Computed properties of CsRbCdZrO4 (I-4)

This crystal was built from K2CdTiO4 (I-4; itself a constructed crystal) by replacing Ti by Zr, then replacing K by Rb, then replacing 50% of the Rb by Cs in an ordered pattern.

How was it computed?
We optimised the atoms and lattice with plane-wave r2SCAN in our DFT code, keeping the symmetry. We then ran the hybrid HSE06 (VASP) on the result. For comparison we relaxed it with PBEsol (our DFT code).

Computing times, on virtual CPUs of a shared AMD EPYC server
Method | k-points | One run
r2SCAN (our DFT code) | 6×6×6 | 67 s on 1 CPU
PBEsol (our DFT code) | 6×6×6 | 34 s on 1 CPU
r2SCAN+D3(BJ) (our DFT code) | 6×6×6 | 32 s on 1 CPU
TASK (VASP) | 6×6×6 | not given
HSE06 (VASP) | 3×3×3 | not given
DSH (our DFT code) | 3×3×3 | 57 s on 1 CPU
HSE06+BSE (VASP) | 5×5×5 | not given
One run is the wall time to compute the 8-atom cell from scratch, at fixed geometry with those k-points, plus any analysis of its bands, orbitals and charges, which differs between methods. One run of DSH (our DFT code) leaves out the run for its permittivity. The time of a method with +BSE in its name includes its semilocal bands and screening, but not the run whose gap it borrows.

Where are the atoms?
The crystal is tetragonal (I-4). Its primitive cell in POSCAR format:
CsRbCdZrO4
1.0
-3.0985 3.0985 4.4321
3.0985 -3.0985 4.4321
3.0985 3.0985 -4.4321
O Cs Rb Zr Cd
4 1 1 1 1
Direct
0.4987 0.8972 0.1338
0.1028 0.2365 0.6014
0.7635 0.3649 0.8662
0.6351 0.5013 0.3986
0 0 0
0.25 0.75 0.5
0.75 0.25 0.5
0.5 0.5 0

What does the calculation predict?
Property | Method and value
Band gap (eV) | r2SCAN gives 3.40, HSE06 gives 4.36, PBEsol gives 2.83
Formation energy (eV/atom) | r2SCAN gives −2.234, PBEsol gives −2.068
Volume per atom (Å³) | r2SCAN gives 21.28, PBEsol gives 20.91
Mean static permittivity | r2SCAN gives 11.5, PBEsol gives 10.5
Bulk modulus (GPa) | PBEsol gives 42

In r2SCAN the gap is indirect; the valence edge is mainly O p. The hybrid DSH in our DFT code disagrees on the band gap, giving 6.10 eV. The machine-learned potential MACE-MPA-0 disagrees on the volume per atom, giving 22.81 Å³. Excitons were added by the Bethe-Salpeter equation (HSE06+BSE, in VASP), on PBEsol bands moved rigidly to the gap of HSE06. The equation's k-mesh and limited bands can put its refractive index 5% off, or 10% near the absorption edge. HSE06's gap is often 1 to 3 eV too narrow in a wide-gap crystal, and about 1 eV in a thin film, which puts the excitons too low by as much, and an index up to 15% too high. In HSE06+BSE, the mean refractive index at 589 nm is 1.94.

What is known of its stability?
At 0 K, r2SCAN finds no imaginary vibration at the zone centre, though the machine-learned potential MACE-MPA-0 finds a vibration that is very soft or unstable.